Relaxed structures: I4/mmm Ba2ZnN2(110) on P42/mnm MgF2(110)

1 cell of Ba2ZnN2(110) on 2 of MgF2(110), with [1-10] along [001]; the film is strained by +3.2% and +0.4% in the plane and −0.7% along its normal. The learned potential PET-MAD placed the film on the substrate, for up to three pairs of terminations. DFT then relaxed up to 6 Å on each side of the interface, with the rest of the substrate held and the rest of the film rigid, and the same atoms of each slab alone.

The interface (16 Ba, 48 F, 24 Mg, 16 N and 8 Zn atoms), relaxed in r2SCAN+rVV10:
112
Lattice="-6.0533 0 0 -3.0267 -6.4861 0 0 0 56" pbc="T T F"
F -6.056 -6.48 7.227
F -3.029 -6.48 7.227
F -7.565 -4.469 8.425
F -4.538 -4.469 8.425
F -4.538 -2.017 8.414
F -1.511 -2.017 8.414
Mg -4.542 0.001 8.377
Mg -1.515 0.001 8.377
Mg -6.052 -3.243 8.632
Mg -3.025 -3.243 8.632
F -3.029 -0.004 9.783
F -0.002 -0.004 9.783
F -6.053 -3.238 10.54
F -3.027 -3.238 10.54
F -7.566 -5.198 11.789
F -4.54 -5.198 11.789
Mg -4.54 -3.241 11.837
Mg -1.513 -3.241 11.837
F -4.539 -1.285 11.794
F -1.513 -1.285 11.794
Mg -3.026 0 11.756
Mg 0 0 11.756
F -6.053 -3.243 13.087
F -3.027 -3.243 13.087
F -3.027 0 13.771
F 0 0 13.771
F -7.567 -4.523 15.05
F -4.54 -4.523 15.05
Mg -6.053 -3.243 15.05
Mg -3.027 -3.243 15.05
F -4.54 -1.963 15.05
F -1.513 -1.963 15.05
Mg -4.54 0 15.05
Mg -1.513 0 15.05
F -3.027 0 16.33
F 0 0 16.33
F -6.053 -3.243 17.014
F -3.027 -3.243 17.014
F -7.567 -5.206 18.294
F -4.54 -5.206 18.294
Mg -4.54 -3.243 18.294
Mg -1.513 -3.243 18.294
F -4.54 -1.28 18.294
F -1.513 -1.28 18.294
Mg -3.027 0 18.294
Mg 0 0 18.294
F -6.053 -3.243 19.573
F -3.027 -3.243 19.573
F -3.027 0 20.257
F 0 0 20.257
F -4.543 -4.526 21.542
F -4.543 -1.956 21.548
F -1.517 -1.961 21.542
Mg -4.542 0 21.544
Mg -1.514 -0.001 21.518
F -7.571 -4.531 21.551
Mg -6.056 -3.243 21.558
Mg -3.031 -3.243 21.559
F -3.004 0 22.834
F -0.029 -0.004 22.838
F -6.061 -3.241 23.521
F -3.039 -3.242 23.525
Mg -6.077 -6.481 24.775
F -7.579 -5.243 24.782
F -4.544 -1.245 24.799
Mg -6.047 -0.006 24.785
Mg -7.581 -3.279 24.876
Mg -4.551 -3.209 24.886
F -4.547 -5.252 25.003
F -1.526 -1.237 24.995
F -6.071 -3.255 26.052
F -3.037 -3.244 26.067
Ba -4.6 -4.399 28.362
Ba -1.543 -2.188 28.372
Zn -4.59 -0.059 28.371
N -7.514 -4.742 28.545
N -4.691 -1.857 28.581
N -4.565 -4.725 31.202
N -1.595 -1.896 31.214
Zn -1.566 -0.067 31.206
Ba -7.62 -4.548 31.28
Ba -4.588 -2.07 31.291
N -7.62 -4.719 34.181
Ba -4.593 -4.526 34.18
Ba -1.566 -2.086 34.18
N -4.592 -1.892 34.18
Zn -4.592 -0.063 34.18
N -4.593 -4.719 37.093
Ba -7.62 -4.526 37.092
Ba -4.593 -2.086 37.092
N -1.565 -1.892 37.092
Zn -1.566 -0.063 37.092
N -7.62 -4.719 40.004
Ba -4.593 -4.526 40.004
Ba -1.566 -2.086 40.004
N -4.592 -1.892 40.004
Zn -4.592 -0.063 40.004
N -4.593 -4.719 42.916
Ba -7.62 -4.526 42.916
Ba -4.593 -2.086 42.916
N -1.565 -1.892 42.916
Zn -1.566 -0.063 42.916
Ba -4.594 -4.531 45.813
Ba -1.568 -2.076 45.81
N -7.629 -4.722 45.906
N -4.606 -1.889 45.907
Zn -4.599 -0.062 45.898
N -4.601 -4.73 48.561
N -1.595 -1.891 48.558
Ba -7.62 -4.431 48.693
Ba -4.589 -2.18 48.693
Zn -1.581 -0.067 48.688

The strained slab of I4/mmm Ba2ZnN2(110) alone (16 Ba, 16 N and 8 Zn atoms), relaxed in r2SCAN+rVV10:
40
Lattice="-6.0533 0 0 -3.0267 -6.4861 0 0 0 33.6" pbc="T T F"
Ba -4.632 -4.459 6.648
Ba -1.591 -2.182 6.645
Zn -4.647 -0.078 6.669
N -7.65 -4.732 6.787
N -4.684 -1.911 6.785
N -4.633 -4.732 9.456
Ba -7.655 -4.553 9.533
Ba -4.627 -2.076 9.53
N -1.617 -1.897 9.453
Zn -1.609 -0.072 9.466
N -7.657 -4.727 12.436
Ba -4.63 -4.534 12.435
Ba -1.603 -2.093 12.435
N -4.629 -1.9 12.435
Zn -4.63 -0.071 12.435
N -4.63 -4.727 15.348
Ba -7.657 -4.534 15.347
Ba -4.63 -2.093 15.347
N -1.603 -1.9 15.347
Zn -1.603 -0.071 15.347
N -7.657 -4.727 18.259
Ba -4.63 -4.534 18.259
Ba -1.603 -2.093 18.259
N -4.629 -1.9 18.259
Zn -4.63 -0.071 18.259
N -4.63 -4.727 21.171
Ba -7.657 -4.534 21.171
Ba -4.63 -2.093 21.171
N -1.603 -1.9 21.171
Zn -1.603 -0.071 21.171
Ba -4.631 -4.539 24.068
Ba -1.605 -2.084 24.066
N -7.666 -4.73 24.161
N -4.643 -1.897 24.162
Zn -4.636 -0.07 24.153
N -4.638 -4.738 26.816
N -1.633 -1.899 26.813
Ba -7.657 -4.439 26.948
Ba -4.626 -2.188 26.948
Zn -1.618 -0.074 26.942
